Relaxed surfaces of FeGe (P213)

Miller indices refer to the conventional cell with roughly a = 4.7 Å. A slab's termination, or an adsorbate's site, needn't be the most stable one. Unless it was free, the lattice is the bulk crystal's, which may come from another functional.

A (100) slab (8 Fe and 8 Ge atoms, net moment 7.3 μB), relaxed in RPBE:
16
Lattice="4.6503 0 0 0 4.7453 0 0 0 22.5051" pbc="T T F"
Ge 0.142 3.071 7.13
Fe 0.895 0.775 7.401
Ge 3.2 0.51 7.927
Fe 2.373 2.97 8.205
Fe 0.008 1.829 9.45
Ge 0.938 4.265 9.643
Ge 2.425 1.919 10.425
Fe 3.389 4.186 10.649
Fe 1.064 0.56 11.856
Ge 0.1 2.826 12.08
Ge 3.263 0.481 12.862
Fe 2.333 2.916 13.055
Fe 0.047 1.775 14.3
Ge 0.875 4.235 14.578
Fe 3.22 3.971 15.104
Ge 2.467 1.674 15.375

A (100) slab with C added as an adsorbate (1 C, 16 Fe and 16 Ge atoms, net moment 14.6 μB), relaxed in RPBE with the first 16 atoms held:
33
Lattice="4.6503 4.7453 0 -4.6503 4.7453 0 0 0 22.5051" pbc="T T F"
Ge 0.142 3.071 5.88
Ge 0.142 7.816 5.88
Fe -3.755 5.52 6.151
Fe 0.895 5.52 6.151
Ge -1.45 5.255 6.677
Ge 3.2 5.255 6.677
Fe -2.278 2.97 6.955
Fe 2.373 2.97 6.955
Fe 0.008 1.829 8.2
Fe 0.008 6.575 8.2
Ge -3.712 4.265 8.393
Ge 0.938 4.265 8.393
Ge -2.225 6.664 9.175
Ge 2.425 6.664 9.175
Fe -1.261 4.186 9.399
Fe 3.389 4.186 9.399
Fe -3.571 5.297 10.627
Fe 1.06 5.322 10.565
Ge 0.075 2.844 10.842
Ge 0.102 7.575 10.825
Fe 2.295 2.821 11.741
Ge -1.324 5.202 11.654
Ge 3.193 5.177 11.664
Fe -2.32 2.916 11.758
Fe 0.114 1.783 13.055
Fe 0.101 6.523 13.078
Ge -3.762 4.202 13.372
C 1.466 2.996 13.484
Fe -1.316 3.996 13.822
Fe 3.073 3.97 13.889
Ge 2.473 6.488 14.068
Ge -1.931 6.303 14.521
Ge 0.835 4.524 14.87

A (100) slab with C added as an adsorbate (1 C, 16 Fe and 16 Ge atoms, net moment 13.8 μB), relaxed in RPBE with the first 16 atoms held:
33
Lattice="4.6503 4.7453 0 -4.6503 4.7453 0 0 0 22.5051" pbc="T T F"
Ge 0.142 3.071 5.88
Ge 0.142 7.816 5.88
Fe -3.755 5.52 6.151
Fe 0.895 5.52 6.151
Ge -1.45 5.255 6.677
Ge 3.2 5.255 6.677
Fe -2.278 2.97 6.955
Fe 2.373 2.97 6.955
Fe 0.008 1.829 8.2
Fe 0.008 6.575 8.2
Ge -3.712 4.265 8.393
Ge 0.938 4.265 8.393
Ge -2.225 6.664 9.175
Ge 2.425 6.664 9.175
Fe -1.261 4.186 9.399
Fe 3.389 4.186 9.399
Fe -3.57 5.314 10.61
Fe 1.044 5.314 10.6
Ge 0.099 2.83 10.823
Ge 0.092 7.563 10.83
Ge -1.359 5.221 11.619
Ge 3.234 5.222 11.595
Fe -2.325 2.907 11.797
Fe 2.319 2.882 11.835
Fe 0.003 1.793 13.014
Fe 0.095 6.48 13.112
Ge -3.7 4.338 13.196
Ge 0.926 4.188 13.386
Fe -1.409 3.992 13.849
Fe 3.325 4.035 13.83
Ge 2.471 6.464 14.138
Ge -2.25 6.429 14.252
C -0.4 7.468 14.557

A (100) slab with O added as an adsorbate (16 Fe, 16 Ge and 1 O atoms, net moment 15.3 μB), relaxed in RPBE with the first 16 atoms held:
33
Lattice="4.6503 4.7453 0 -4.6503 4.7453 0 0 0 22.5051" pbc="T T F"
Ge 0.142 3.071 5.88
Ge 0.142 7.816 5.88
Fe -3.755 5.52 6.151
Fe 0.895 5.52 6.151
Ge -1.45 5.255 6.677
Ge 3.2 5.255 6.677
Fe -2.278 2.97 6.955
Fe 2.373 2.97 6.955
Fe 0.008 1.829 8.2
Fe 0.008 6.575 8.2
Ge -3.712 4.265 8.393
Ge 0.938 4.265 8.393
Ge -2.225 6.664 9.175
Ge 2.425 6.664 9.175
Fe -1.261 4.186 9.399
Fe 3.389 4.186 9.399
Fe -3.582 5.308 10.614
Fe 1.068 5.296 10.619
Ge 0.097 2.831 10.818
Ge 0.115 7.558 10.821
Ge -1.389 5.223 11.631
Ge 3.28 5.234 11.579
Fe 2.348 2.926 11.774
Fe -2.319 2.936 11.858
Fe 0.029 1.802 13.026
Fe 0.032 6.519 13.059
Ge 0.873 4.229 13.281
Ge -3.764 4.288 13.257
Fe 3.241 4.01 13.835
Fe -1.399 4.127 14.081
Ge 2.392 6.409 14.114
Ge -2.199 6.511 14.149
O -1.927 2.999 15.384

A (100) slab with CO2H added as an adsorbate (1 C, 16 Fe, 16 Ge, 1 H and 2 O atoms, net moment 12.3 μB), relaxed in RPBE with the first 16 atoms held:
36
Lattice="4.6503 4.7453 0 -4.6503 4.7453 0 0 0 22.5051" pbc="T T F"
Ge 0.142 3.071 5.88
Ge 0.142 7.816 5.88
Fe -3.755 5.52 6.151
Fe 0.895 5.52 6.151
Ge -1.45 5.255 6.677
Ge 3.2 5.255 6.677
Fe -2.278 2.97 6.955
Fe 2.373 2.97 6.955
Fe 0.008 1.829 8.2
Fe 0.008 6.575 8.2
Ge -3.712 4.265 8.393
Ge 0.938 4.265 8.393
Ge -2.225 6.664 9.175
Ge 2.425 6.664 9.175
Fe -1.261 4.186 9.399
Fe 3.389 4.186 9.399
Fe -3.593 5.295 10.615
Fe 1.079 5.31 10.608
Ge 0.092 2.805 10.821
Ge 0.081 7.563 10.818
Ge -1.372 5.212 11.58
Ge 3.243 5.156 11.684
Fe -2.325 2.905 11.758
Fe 2.305 2.888 11.761
Fe 0.041 1.755 13.021
Fe 0.054 6.512 13.016
Ge -3.809 4.202 13.298
Ge 0.94 4.217 13.316
Fe -1.417 3.967 13.807
Ge -2.206 6.463 13.965
Fe 3.221 4.027 14.144
Ge 2.429 6.44 14.083
C 2.673 3.91 15.907
O 3.846 4.139 16.243
H 0.867 3.533 16.292
O 1.684 3.736 16.79

A (100) slab with CO2H added as an adsorbate (1 C, 16 Fe, 16 Ge, 1 H and 2 O atoms, net moment 14.8 μB), relaxed in RPBE with the first 16 atoms held:
36
Lattice="4.6503 4.7453 0 -4.6503 4.7453 0 0 0 22.5051" pbc="T T F"
Ge 0.142 3.071 5.88
Ge 0.142 7.816 5.88
Fe -3.755 5.52 6.151
Fe 0.895 5.52 6.151
Ge -1.45 5.255 6.677
Ge 3.2 5.255 6.677
Fe -2.278 2.97 6.955
Fe 2.373 2.97 6.955
Fe 0.008 1.829 8.2
Fe 0.008 6.575 8.2
Ge -3.712 4.265 8.393
Ge 0.938 4.265 8.393
Ge -2.225 6.664 9.175
Ge 2.425 6.664 9.175
Fe -1.261 4.186 9.399
Fe 3.389 4.186 9.399
Fe -3.583 5.296 10.615
Fe 1.077 5.309 10.608
Ge 0.1 2.818 10.823
Ge 0.085 7.566 10.823
Ge -1.356 5.232 11.6
Ge 3.257 5.186 11.649
Fe -2.331 2.951 11.742
Fe 2.318 2.901 11.793
Fe 0.01 1.782 13.02
Fe 0.086 6.516 13.045
Ge -3.809 4.237 13.347
Ge 0.903 4.203 13.358
Fe -1.431 3.963 13.81
Fe 3.229 3.902 14.008
Ge -2.217 6.398 14.044
Ge 2.438 6.431 14.13
C 2.881 4.458 15.884
O 2.453 5.604 16.216
O 3.179 3.607 16.9
H 3.003 4.088 17.739

A (100) slab with CO2H added as an adsorbate (1 C, 16 Fe, 16 Ge, 1 H and 2 O atoms, net moment 16 μB), relaxed in RPBE with the first 16 atoms held:
36
Lattice="4.6503 4.7453 0 -4.6503 4.7453 0 0 0 22.5051" pbc="T T F"
Ge 0.142 3.071 5.88
Ge 0.142 7.816 5.88
Fe -3.755 5.52 6.151
Fe 0.895 5.52 6.151
Ge -1.45 5.255 6.677
Ge 3.2 5.255 6.677
Fe -2.278 2.97 6.955
Fe 2.373 2.97 6.955
Fe 0.008 1.829 8.2
Fe 0.008 6.575 8.2
Ge -3.712 4.265 8.393
Ge 0.938 4.265 8.393
Ge -2.225 6.664 9.175
Ge 2.425 6.664 9.175
Fe -1.261 4.186 9.399
Fe 3.389 4.186 9.399
Fe -3.577 5.329 10.617
Fe 1.049 5.27 10.62
Ge 0.139 7.578 10.739
Ge 0.066 2.811 10.835
Ge 3.288 5.211 11.605
Fe 2.352 2.876 11.727
Ge -1.425 5.184 11.693
Fe -2.341 2.896 11.783
Fe 0.051 6.597 12.915
Fe -0.047 1.77 13.142
Ge 0.923 4.288 13.214
Ge -3.642 4.285 13.389
Fe 3.303 3.727 13.774
Fe -1.298 3.952 13.977
Ge 2.268 6.489 14.044
Ge -1.66 6.223 14.605
O 0.249 2.092 15.329
C -0.451 3.135 15.509
O -0.532 3.538 16.809
H -1.109 4.325 16.819

A (100) slab with CO2H added as an adsorbate (1 C, 16 Fe, 16 Ge, 1 H and 2 O atoms, net moment 15.1 μB), relaxed in RPBE with the first 16 atoms held:
36
Lattice="4.6503 4.7453 0 -4.6503 4.7453 0 0 0 22.5051" pbc="T T F"
Ge 0.142 3.071 5.88
Ge 0.142 7.816 5.88
Fe -3.755 5.52 6.151
Fe 0.895 5.52 6.151
Ge -1.45 5.255 6.677
Ge 3.2 5.255 6.677
Fe -2.278 2.97 6.955
Fe 2.373 2.97 6.955
Fe 0.008 1.829 8.2
Fe 0.008 6.575 8.2
Ge -3.712 4.265 8.393
Ge 0.938 4.265 8.393
Ge -2.225 6.664 9.175
Ge 2.425 6.664 9.175
Fe -1.261 4.186 9.399
Fe 3.389 4.186 9.399
Fe -3.587 5.291 10.612
Fe 1.071 5.311 10.618
Ge 0.119 2.817 10.818
Ge 0.082 7.567 10.814
Ge -1.367 5.245 11.59
Ge 3.267 5.205 11.632
Fe -2.324 2.946 11.726
Fe 2.33 2.94 11.839
Fe 0.013 1.791 13.027
Fe 0.07 6.534 13.033
Ge -3.827 4.22 13.301
Ge 0.872 4.236 13.297
Fe -1.447 3.955 13.774
Ge -2.249 6.366 14.016
Fe 3.207 3.918 14.089
Ge 2.438 6.42 14.142
O 3.116 4.116 16.077
O 2.258 6.219 16.281
C 2.72 5.128 16.74
H 2.787 5.043 17.842

A (100) slab with CO2H added as an adsorbate (1 C, 16 Fe, 16 Ge, 1 H and 2 O atoms, net moment 15.5 μB), relaxed in RPBE with the first 16 atoms held:
36
Lattice="4.6503 4.7453 0 -4.6503 4.7453 0 0 0 22.5051" pbc="T T F"
Ge 0.142 3.071 5.88
Ge 0.142 7.816 5.88
Fe -3.755 5.52 6.151
Fe 0.895 5.52 6.151
Ge -1.45 5.255 6.677
Ge 3.2 5.255 6.677
Fe -2.278 2.97 6.955
Fe 2.373 2.97 6.955
Fe 0.008 1.829 8.2
Fe 0.008 6.575 8.2
Ge -3.712 4.265 8.393
Ge 0.938 4.265 8.393
Ge -2.225 6.664 9.175
Ge 2.425 6.664 9.175
Fe -1.261 4.186 9.399
Fe 3.389 4.186 9.399
Fe -3.584 5.286 10.615
Fe 1.061 5.301 10.6
Ge 0.09 2.787 10.78
Ge 0.104 7.573 10.817
Ge -1.385 5.231 11.622
Ge 3.259 5.203 11.641
Fe 2.328 2.908 11.75
Fe -2.318 2.983 11.77
Fe 0.048 1.769 13.011
Fe 0.043 6.571 13.019
Ge 0.882 4.293 13.072
Ge -3.804 4.182 13.4
Ge -2.243 6.428 13.983
Ge 2.405 6.588 14.007
Fe 3.081 4.02 14.166
Fe -1.241 4.09 14.178
O -0.198 4.092 15.947
O 2.11 4.084 15.965
C 0.949 4.103 16.494
H 0.947 4.133 17.604
